Relaxed surfaces of BeSiAl2As4 (I-42m)

Miller indices refer to the conventional cell with roughly a = 5.5 Å, c = 11.0 Å. A slab's termination, or an adsorbate's site, needn't be the most stable one. Unless it was free, the lattice is the bulk crystal's, which may come from another functional.

A (110) slab (6 Al, 12 As, 3 Be and 3 Si atoms), relaxed in r2SCAN with the first 8 atoms held:
24
Lattice="6.7603 0 0 -2.2809 6.3639 0 0 0 23.6957" pbc="T T F"
Si 0 0 10.851
As 0.089 2.375 10.851
Be 2.24 3.182 10.851
As 2.273 5.479 10.851
As 3.298 2.437 12.749
Al 3.38 0 12.797
Al -1.14 3.182 12.797
As -1.222 5.619 12.845
As -0.022 2.37 6.745
As 2.241 5.585 6.745
Be 6.475 0.201 7.43
Si 1.931 3.4 7.432
Al -1.091 3.166 8.824
Al 1.131 6.323 8.824
As -1.203 5.605 8.886
As 3.352 2.399 8.971
As 0.044 2.271 14.765
Si 2.241 3.181 14.757
As 2.357 5.557 14.765
Be -2.223 6.323 14.828
Al 3.002 0.147 16.256
Al 5.354 3.488 16.256
As 3.202 2.504 16.793
As -1.397 5.742 16.919

A (102) slab (12 Al, 24 As, 6 Be and 6 Si atoms), relaxed in r2SCAN:
48
Lattice="5.503 0 0 0 15.6004 0 0 0 23.8413" pbc="T T F"
As 1.423 3.812 6.817
As 1.421 11.59 6.762
As 1.218 0.062 6.899
As 1.234 7.906 6.9
Al 2.453 5.932 7.504
Be 2.445 9.739 7.481
Al 2.425 13.614 7.473
Si 2.446 1.863 7.556
Al 0.154 11.685 8.825
Al 0.076 3.906 8.91
Si 0.095 7.829 8.947
As 4.176 9.726 8.899
As 4.269 1.837 8.985
As 4.267 13.724 9.041
Be 0.086 15.568 8.984
As 4.209 5.902 9.123
As 1.445 15.555 10.845
As 1.469 3.997 10.936
As 1.487 7.731 10.894
Al 2.823 1.97 10.992
Be 2.826 5.859 10.979
Al 2.838 9.776 10.955
As 1.384 11.748 10.986
Si 2.844 13.625 10.967
Al 0.071 0.007 12.85
Si 0.092 3.953 12.875
As 4.135 5.829 12.855
Al 0.087 7.801 12.887
As 4.239 9.846 12.947
Be 0.074 11.719 12.863
As 4.22 13.58 12.905
As 4.196 2.022 12.997
As 1.457 11.675 14.719
As 1.515 3.853 14.8
As 1.518 0.14 14.857
Be 2.837 2.009 14.858
As 1.425 7.851 14.942
Si 2.846 9.749 14.894
Al 2.828 13.672 14.931
Al 2.906 5.893 15.016
Si 5.197 0.114 16.285
Al 5.205 11.645 16.337
Al 5.176 3.963 16.369
Be 5.197 7.838 16.36
As 3.97 1.914 16.942
As 3.986 9.671 16.941
As 4.174 13.766 17.025
As 4.172 5.987 17.08

A (211) slab (10 Al, 20 As, 5 Be and 5 Si atoms), relaxed in r2SCAN with the first 15 atoms held:
40
Lattice="6.7603 0 0 0.0412 10.3085 0 0 0 25.656" pbc="T T F"
As 2.37 2.225 10.868
Al 3.421 8.105 11.164
As 1.1 8.777 11.489
Si 2.281 4.424 11.764
As 0.075 5.244 12.098
Al 1.14 0.743 12.365
As 5.579 1.451 12.602
Be 0.041 7.371 12.966
As 4.65 8.118 13.27
Al 5.661 3.69 13.566
As 3.34 4.362 13.892
Si 4.521 0.009 14.167
As 2.315 0.828 14.501
Al 3.421 6.636 14.767
As 1.1 7.345 15.004
As 2.16 3.868 7.138
As 0.987 10.215 7.624
Si 3.849 2.538 7.806
Al 3.263 0.141 8.037
As 0.041 6.69 8.187
Be 1.966 5.641 8.509
Al 1.121 2.161 8.654
As 5.633 2.952 9.211
Si 0.168 8.747 9.305
As 4.723 9.612 9.745
Al 5.746 5.295 9.885
As 3.37 5.866 10.217
Be 4.55 1.462 10.613
Be 2.338 2.931 15.453
As 0.168 3.697 15.756
Al 1.244 9.517 16.1
As 5.589 10.272 16.323
Si 0.185 5.959 16.601
Al 5.207 2.35 16.819
As 4.729 6.671 16.912
Be 4.177 8.761 17.292
As 3.067 2.787 17.677
Al 3.137 5.15 17.85
As 2.219 8.933 18.265
As 1.333 6.581 18.62

A (103) slab (16 Al, 32 As, 8 Be and 8 Si atoms), relaxed in r2SCAN:
64
Lattice="5.503 0 0 0 19.8693 0 0 0 26.1686" pbc="T T F"
As 4.21 4.973 7.058
Si 4.912 2.761 7.533
As 2.149 14.178 7.625
As 3.823 9.01 7.934
As 1.329 18.594 7.952
Al 5.117 6.961 8.092
Al 2.591 16.512 8.301
As 1.518 2.543 8.623
Be 2.526 0.465 8.747
Be 4.95 10.697 8.817
As 4.013 12.836 8.86
Al 2.773 4.629 9.025
Al 0.293 14.429 9.354
As 1.371 6.577 9.668
Si 2.691 8.539 9.935
As 4.373 16.385 9.879
Si 0.175 18.327 9.986
As 4.205 0.33 10.235
As 1.248 10.451 10.278
Al 0.051 2.338 10.642
Al 2.779 12.311 10.903
As 4.166 4.342 11.043
Be 5.479 6.178 11.46
As 1.47 14.25 11.46
Be 2.89 16.049 11.684
As 4.118 8.042 11.82
As 1.553 17.913 11.901
Al 2.896 0.034 12.293
Al 0 9.984 12.351
As 1.42 1.968 12.633
Si 2.775 3.891 12.911
As 4.097 11.888 12.911
As 1.346 5.779 13.258
Si 0.024 13.776 13.258
As 4.172 15.7 13.535
Al 2.752 7.683 13.818
Al 0.144 17.633 13.876
As 1.367 9.625 14.348
As 4.304 19.623 14.268
Be 0.139 1.618 14.484
As 4.221 3.417 14.709
Be 2.727 11.49 14.709
As 1.415 13.325 15.125
Al 0.027 5.356 15.266
Al 2.803 15.329 15.526
As 4 7.217 15.891
As 1.454 17.337 15.933
Si 5.442 9.128 16.233
Si 2.927 19.209 16.183
As 1.621 1.282 16.289
As 4.123 11.09 16.501
Al 3.044 3.238 16.814
Al 0.022 13.038 17.144
As 1.261 4.832 17.309
Be 2.199 6.97 17.351
Be 5.278 17.202 17.422
As 4.27 15.124 17.545
Al 5.342 1.155 17.868
Al 2.365 10.706 18.076
As 1.072 8.658 18.235
As 4.081 18.943 18.217
As 4.9 3.489 18.543
Si 2.161 14.906 18.636
As 1.458 12.694 19.111
